Relaxed structures: I-43d Bi4Si3O12(110) on F-43m CdS(110)

2 cells of Bi4Si3O12(110) on 6 of CdS(110), with [001] along [1-1-1]; the film is strained by −0.8% and −0.8% in the plane and +0.6% along its normal. The learned potential PET-MAD placed the film on the substrate, for up to three pairs of terminations. DFT then relaxed up to 6 Å on each side of the interface, with the rest of the substrate held and the rest of the film rigid, and the same atoms of each slab alone.

The interface (40 Bi, 66 Cd, 120 O, 66 S and 30 Si atoms), relaxed in r2SCAN+rVV10:
322
Lattice="8.2902 5.862 0 -8.2902 11.7241 0 0 0 56" pbc="T T F"
S 2.08 1.59 7.551
S -2.065 7.452 7.551
S 2.08 7.452 7.551
S 6.225 7.452 7.551
S -2.065 13.314 7.551
S 2.08 13.314 7.551
Cd 0.007 0.443 8.2
Cd -4.138 6.305 8.2
Cd 0.007 6.305 8.2
Cd 4.152 6.305 8.2
Cd -4.138 12.167 8.2
Cd 0.007 12.167 8.2
Cd -2.067 2.965 9.648
Cd 2.078 2.965 9.648
Cd -6.213 8.827 9.648
Cd -2.067 8.827 9.648
Cd 2.078 8.827 9.648
Cd -2.067 14.689 9.648
S 0.005 4.418 9.817
S 4.151 4.418 9.817
S -4.14 10.28 9.817
S 0.005 10.28 9.817
S 4.151 10.28 9.817
S 0.005 16.142 9.817
S 2.076 1.511 11.788
S -2.069 7.373 11.788
S 2.076 7.373 11.788
S 6.221 7.373 11.788
S -2.069 13.235 11.788
S 2.076 13.235 11.788
Cd 0.003 0.048 11.883
Cd -4.142 5.91 11.883
Cd 0.003 5.91 11.883
Cd 4.149 5.91 11.883
Cd -4.142 11.772 11.883
Cd 0.003 11.772 11.883
Cd -2.073 2.931 13.893
Cd 2.073 2.931 13.893
S 0 4.397 13.893
S 4.145 4.396 13.893
Cd -6.218 8.793 13.893
Cd -2.072 8.793 13.893
Cd 2.073 8.793 13.893
S -4.145 10.259 13.893
S 0 10.258 13.893
S 4.145 10.259 13.893
Cd -2.073 14.655 13.893
S 0 16.121 13.893
Cd 0 0 15.965
S 2.073 1.466 15.965
Cd -4.145 5.862 15.965
Cd 0 5.862 15.965
Cd 4.145 5.862 15.965
S -2.073 7.328 15.965
S 2.073 7.328 15.965
S 6.218 7.327 15.965
Cd -4.145 11.724 15.965
Cd 0 11.724 15.965
S -2.073 13.19 15.965
S 2.072 13.19 15.965
Cd -2.073 2.931 18.038
Cd 2.073 2.931 18.038
S 0 4.397 18.038
S 4.145 4.396 18.038
Cd -6.218 8.793 18.038
Cd -2.072 8.793 18.038
Cd 2.073 8.793 18.038
S -4.145 10.259 18.038
S 0 10.258 18.038
S 4.145 10.259 18.038
Cd -2.073 14.655 18.038
S 0 16.121 18.038
Cd 0 0 20.11
S 2.073 1.466 20.11
Cd -4.145 5.862 20.11
Cd 0 5.862 20.11
Cd 4.145 5.862 20.11
S -2.073 7.328 20.11
S 2.073 7.328 20.11
S 6.218 7.327 20.11
Cd -4.145 11.724 20.11
Cd 0 11.724 20.11
S -2.073 13.19 20.11
S 2.072 13.19 20.11
Cd -2.073 2.931 22.183
Cd 2.073 2.931 22.183
S 0 4.397 22.183
S 4.145 4.396 22.183
Cd -6.218 8.793 22.183
Cd -2.072 8.793 22.183
Cd 2.073 8.793 22.183
S -4.145 10.259 22.183
S 0 10.258 22.183
S 4.145 10.259 22.183
Cd -2.073 14.655 22.183
S 0 16.121 22.183
Cd 3.986 6.007 24.085
Cd 0.041 5.987 24.197
Cd 4.106 11.742 24.202
Cd -4.073 11.809 24.193
S 2.045 13.209 24.216
S 2.066 1.462 24.259
Cd 8.265 5.843 24.272
S 6.188 7.316 24.276
S -2.116 7.353 24.298
S 2.031 7.498 24.345
Cd 0.05 11.636 24.295
S -1.958 13.193 24.262
S 4.449 4.184 25.914
Cd -6.276 9.038 26.112
Cd 2.137 3.147 26.191
S -0.064 4.419 26.242
S 4.06 10.144 26.243
S -4.104 10.28 26.226
Cd -2.076 2.984 26.302
Cd -1.972 8.812 26.412
S -0.033 10.372 26.457
Cd -1.801 14.413 26.515
S -0.026 16.333 26.532
Cd 1.933 9.046 27.184
Cd 4.793 6.091 27.327
Cd -3.856 6.259 27.628
S 2.247 6.631 27.709
S 2.196 13.157 27.927
Cd -4.397 12.015 27.987
Cd 0.206 0.712 28.216
Cd -0.192 5.797 28.368
S 2.256 2.134 28.461
S -2.013 12.888 28.502
S -1.995 7.462 28.581
S 6.174 7.6 28.621
Cd 0.281 11.658 28.798
O 1.473 9.771 29.345
O -5.644 10.947 29.612
Bi 2.889 5.744 30.103
O 0.885 5.074 30.293
Bi -5.59 8.589 30.293
O 0.208 0.26 30.5
O 0.924 13.265 30.607
Si 1.507 9.01 30.769
O 2.424 7.628 30.859
Si -6.587 11.419 30.858
O -1.518 4.591 31.031
Bi 4.705 10.002 31.166
Bi -3.391 13.051 31.181
O 0.043 8.65 31.362
O -6.866 9.942 31.515
Si -0.003 4.458 31.556
O -2.845 8.214 31.593
O 5.696 5.242 31.732
O -1.532 13.853 31.682
O 2.382 9.918 31.837
O 0.347 2.897 31.886
Bi 7.129 6.935 31.942
O -5.846 12.426 31.899
Si -0.101 13.13 31.869
O -0.201 11.502 32.042
O 4.13 3.01 32.226
O 3.137 5.324 32.45
O -3.874 5.783 32.435
Bi -1.342 9.672 32.533
O -5.234 7.968 32.598
Si 4.577 4.546 32.657
Si -3.7 7.403 32.669
O 0.277 5.322 32.922
O 5.16 8.827 32.871
O -3.103 11.828 32.941
O 0.443 13.745 33.296
Bi 2.02 2.194 33.437
Bi 1.86 6.675 33.601
Bi 1.977 11.116 33.569
Bi -6.412 9.519 33.705
O 0.253 0.796 33.95
O 0.388 9.635 34.128
O 5.048 4.445 34.205
O -3.051 7.475 34.17
Si 4.552 8.727 34.4
Si -3.73 11.645 34.432
O 3.246 9.682 34.619
O -4.084 10.075 34.631
Bi -1.567 5.537 34.731
O 4.092 7.192 34.668
O -5.091 12.507 34.676
Bi -1.562 14.298 34.72
O -0.127 7.195 34.935
O -0.147 15.978 34.937
O 2.227 5.265 35.202
Si 8.138 5.828 35.348
O 2.36 13.988 35.295
Si -0.142 8.753 35.404
O 5.681 9.233 35.463
O -2.631 12.184 35.517
O 6.677 6.349 35.811
O -1.613 9.28 35.811
Bi 4.661 5.552 36.021
Bi -3.63 8.483 36.021
O 1.772 2.788 36.057
O -0.193 4.514 36.093
O 1.772 11.582 36.057
O -0.193 13.307 36.093
Si 1.414 4.357 36.289
Si 1.414 13.15 36.289
O -2.364 6.353 36.607
O -2.364 15.146 36.607
O 0.828 8.906 36.677
O -7.462 11.837 36.677
Bi -1.465 2.622 37.204
Bi 2.679 9.951 37.191
Bi -1.465 11.415 37.204
Bi -5.611 12.882 37.191
O 4.973 7.443 37.716
O -3.317 10.374 37.716
O 1.783 4.889 37.787
O 1.783 13.682 37.787
Si -2.73 5.822 38.104
Si -2.73 14.615 38.104
O 3.953 3.042 38.305
O -2.372 4.253 38.337
O 3.953 11.835 38.305
O -2.372 13.046 38.337
Bi 0.519 7.018 38.374
Bi 0.519 15.811 38.374
O 2.533 7.817 38.585
O -5.757 10.748 38.585
O 1.485 1.944 38.854
O 1.485 10.737 38.854
Si 4.007 7.281 39.018
Si -4.283 10.212 39.018
O -1.862 6.68 39.183
O -1.862 15.473 39.183
O 4.022 5.715 39.453
O -4.268 8.646 39.453
O -0.978 2.276 39.705
Bi 2.592 4.08 39.663
O -0.005 8.645 39.736
O -0.978 11.069 39.705
Bi 2.591 12.874 39.663
O -0.005 17.438 39.736
Si 0.384 1.418 39.935
Si 0.384 10.212 39.935
O 1.015 5.985 40.25
O 1.015 14.778 40.25
O 4.482 8.137 40.321
O -3.808 11.068 40.321
Bi -2.214 3.678 40.835
Bi 6.078 5.139 40.842
Bi -2.212 8.07 40.842
Bi -2.214 12.471 40.835
O 1.014 1.585 41.43
O 4.48 3.741 41.358
O -3.81 6.672 41.358
O 1.014 10.378 41.43
Si 0.386 5.814 41.744
Si 0.386 14.608 41.744
O -0.004 4.248 41.942
O -0.004 13.041 41.942
O -0.979 6.67 41.974
Bi 2.591 8.477 42.014
Bi -5.7 11.408 42.014
O -0.979 15.463 41.974
O 4.021 10.111 42.223
O -4.269 13.043 42.223
O 6.427 8.15 42.495
O -1.864 11.081 42.495
Si 4.008 2.868 42.65
Si 4.008 11.661 42.65
O 1.471 6.397 42.791
O 1.471 15.19 42.791
O 2.526 3.39 43.053
O 2.526 12.183 43.053
Bi 0.488 2.626 43.318
O 5.878 5.719 43.333
O -2.412 8.65 43.333
Bi 0.488 11.419 43.318
O 3.972 7.535 43.395
O -4.318 10.466 43.395
Si 5.56 7.295 43.582
Si -2.73 10.226 43.582
O 1.667 9.204 43.841
O -6.624 12.135 43.841
O -3.373 5.98 44.033
O -3.373 14.773 44.033
Bi 2.782 5.458 44.282
Bi -5.508 8.389 44.282
Bi -1.358 7.05 44.523
Bi -1.358 15.843 44.523
O 0.884 4.561 44.86
O 0.884 13.354 44.86
O 5.987 7.757 45.093
O -2.303 10.688 45.093
Si 1.654 8.794 45.417
Si -6.637 11.725 45.417
O 2.124 7.224 45.672
O -6.166 10.156 45.672
O -1.43 5.105 45.788
O 0.044 8.801 45.817
Bi 4.665 10.299 45.784
O -8.246 11.732 45.817
Bi -3.625 13.23 45.784
O -1.43 13.898 45.788
Si 0.002 4.453 46.25
O 5.796 4.989 46.185
O -2.494 7.92 46.185
Si 0.002 13.246 46.25
O 2.552 9.784 46.291
O -5.739 12.715 46.291
O 3.121 4.849 46.452
O -5.17 7.78 46.452
O -0.164 2.903 46.64
O -0.164 11.696 46.64
Bi 6.928 7.05 46.845
Bi -1.363 9.98 46.845
Si 4.58 4.491 47.181
Si -3.71 7.422 47.181
O -3.681 5.815 47.334
O -3.681 14.608 47.334
O 0.578 5.327 47.494
O 0.578 14.12 47.494
Bi 2.363 6.358 47.75
Bi -5.927 9.289 47.75
O 4.436 5.49 48.436
O -3.854 8.421 48.436

The strained slab of I-43d Bi4Si3O12(110) alone (40 Bi, 120 O and 30 Si atoms), relaxed in r2SCAN+rVV10:
190
Lattice="8.2902 5.862 0 -8.2902 11.7241 0 0 0 32" pbc="T T F"
O 2.439 8.284 6.601
O -5.851 11.216 6.601
Bi 2.555 6.042 7.288
Bi -5.735 8.974 7.288
O 0.963 4.724 7.528
O 0.963 13.517 7.528
O 0.035 0.527 7.691
O 0.034 9.319 7.691
Si 1.54 8.757 7.848
Si -6.75 11.689 7.848
Bi 4.75 10.129 8.177
Bi -3.54 13.06 8.177
O -1.549 4.879 8.461
O -1.549 13.672 8.461
O 5.793 5.125 8.642
O 1.387 7.27 8.586
O -2.497 8.055 8.642
O -6.904 10.202 8.586
Si -0.03 4.457 8.788
O 2.421 9.745 8.834
O -5.87 12.677 8.834
Si -0.029 13.251 8.788
O 0.077 2.878 9.216
O 4.108 3.042 9.233
O -4.181 5.973 9.233
O 0.076 11.672 9.217
Bi 7.065 6.878 9.268
Bi -1.225 9.81 9.268
O 3.277 5.516 9.362
O -5.012 8.447 9.362
Si 4.628 4.578 9.588
Si -3.662 7.509 9.588
O 5.088 8.926 9.878
O -3.202 11.857 9.878
O 0.425 5.216 10.18
O 0.425 14.008 10.181
Bi 1.987 2.305 10.499
Bi 1.987 11.098 10.498
Bi 1.878 6.732 10.748
Bi -6.413 9.663 10.748
O 0.347 0.741 10.998
O 0.347 9.534 10.998
O 5.083 4.494 11.15
O -3.207 7.425 11.151
Si 4.55 8.746 11.417
Si -3.74 11.677 11.417
Bi -1.55 5.518 11.704
O 4.216 7.183 11.655
O 3.199 9.619 11.667
O -4.074 10.114 11.655
O -5.091 12.55 11.667
Bi -1.55 14.311 11.704
O -0.148 7.173 11.984
O -0.148 15.966 11.984
O 2.336 5.186 12.23
O 2.336 13.979 12.23
Si 8.141 5.815 12.374
Si -0.15 8.746 12.374
O 5.692 9.268 12.462
O -2.599 12.199 12.461
O 6.682 6.347 12.795
O -1.608 9.278 12.795
O 1.777 2.787 13.041
Bi 4.666 5.551 13.005
Bi -3.625 8.482 13.005
O 1.777 11.58 13.041
O -0.188 4.513 13.077
O -0.188 13.306 13.077
Si 1.419 4.356 13.273
Si 1.419 13.149 13.273
O -2.359 6.352 13.591
O -2.359 15.145 13.591
O 0.834 8.904 13.661
O -7.457 11.835 13.661
Bi -1.46 2.62 14.188
Bi 2.684 9.949 14.174
Bi -1.46 11.413 14.188
Bi -5.606 12.88 14.174
O 4.979 7.441 14.7
O -3.312 10.372 14.7
O 1.788 4.888 14.77
O 1.788 13.681 14.77
Si -2.725 5.82 15.088
Si -2.725 14.613 15.088
O 3.958 3.041 15.289
O -2.367 4.251 15.32
O 3.958 11.834 15.289
O -2.367 13.044 15.32
Bi 0.524 7.016 15.358
Bi 0.524 15.809 15.358
O 2.538 7.816 15.569
O -5.752 10.747 15.569
O 1.49 1.942 15.838
O 1.49 10.735 15.838
Si 4.012 7.279 16.002
Si -4.278 10.21 16.002
O -1.856 6.678 16.167
O -1.856 15.471 16.167
O 4.027 5.713 16.437
O -4.263 8.644 16.437
Bi 2.597 4.079 16.646
Bi 2.597 12.872 16.646
O -0.973 2.274 16.689
O 0 8.643 16.72
O -0.973 11.067 16.689
O 0 17.436 16.72
Si 0.389 1.417 16.919
Si 0.389 10.21 16.919
O 1.02 5.983 17.234
O 1.02 14.776 17.234
O 4.487 8.135 17.305
O -3.803 11.066 17.305
Bi -2.209 3.676 17.819
Bi 6.083 5.137 17.826
Bi -2.207 8.068 17.826
Bi -2.209 12.469 17.819
O 4.486 3.74 18.342
O -3.805 6.671 18.342
O 1.019 1.584 18.414
O 1.019 10.377 18.414
Si 0.391 5.813 18.728
Si 0.391 14.606 18.728
O 0.001 4.247 18.926
O 0.001 13.04 18.926
O -0.973 6.668 18.958
Bi 2.596 8.475 18.998
Bi -5.694 11.406 18.998
O -0.974 15.462 18.958
O 4.026 10.11 19.207
O -4.264 13.041 19.207
O 6.432 8.148 19.479
O -1.858 11.079 19.479
Si 4.013 2.866 19.634
Si 4.013 11.659 19.634
O 1.476 6.395 19.775
O 1.476 15.188 19.775
O 2.531 3.388 20.037
O 2.531 12.181 20.037
Bi 0.493 2.624 20.302
O 5.883 5.717 20.317
O -2.407 8.648 20.317
Bi 0.493 11.417 20.302
O 3.977 7.533 20.378
O -4.313 10.464 20.378
Si 5.565 7.293 20.565
Si -2.725 10.224 20.565
O 1.672 9.202 20.825
O -6.618 12.133 20.825
O -3.368 5.978 21.017
O -3.368 14.771 21.017
Bi 2.788 5.456 21.265
Bi -5.503 8.387 21.265
Bi -1.353 7.049 21.506
Bi -1.353 15.842 21.506
O 0.89 4.56 21.844
O 0.89 13.353 21.844
O 5.992 7.755 22.077
O -2.298 10.686 22.077
Si 1.659 8.792 22.401
Si -6.631 11.723 22.401
O 2.129 7.223 22.656
O -6.161 10.154 22.656
O -1.425 5.103 22.772
O 0.049 8.799 22.801
Bi 4.67 10.297 22.768
O -8.241 11.73 22.801
Bi -3.62 13.228 22.768
O -1.425 13.896 22.772
Si 0.007 4.451 23.233
O 5.801 4.987 23.168
O -2.489 7.918 23.168
Si 0.007 13.244 23.233
O 2.557 9.782 23.275
O -5.733 12.713 23.275
O 3.126 4.847 23.435
O -5.165 7.778 23.435
O -0.159 2.901 23.624
O -0.159 11.694 23.624
Bi 6.933 7.048 23.829
Bi -1.358 9.979 23.829
Si 4.585 4.489 24.164
Si -3.705 7.42 24.164
O -3.676 5.813 24.318
O -3.675 14.606 24.318
O 0.583 5.325 24.478
O 0.583 14.118 24.478
Bi 2.368 6.357 24.733
Bi -5.922 9.288 24.733
O 4.442 5.488 25.42
O -3.849 8.419 25.42
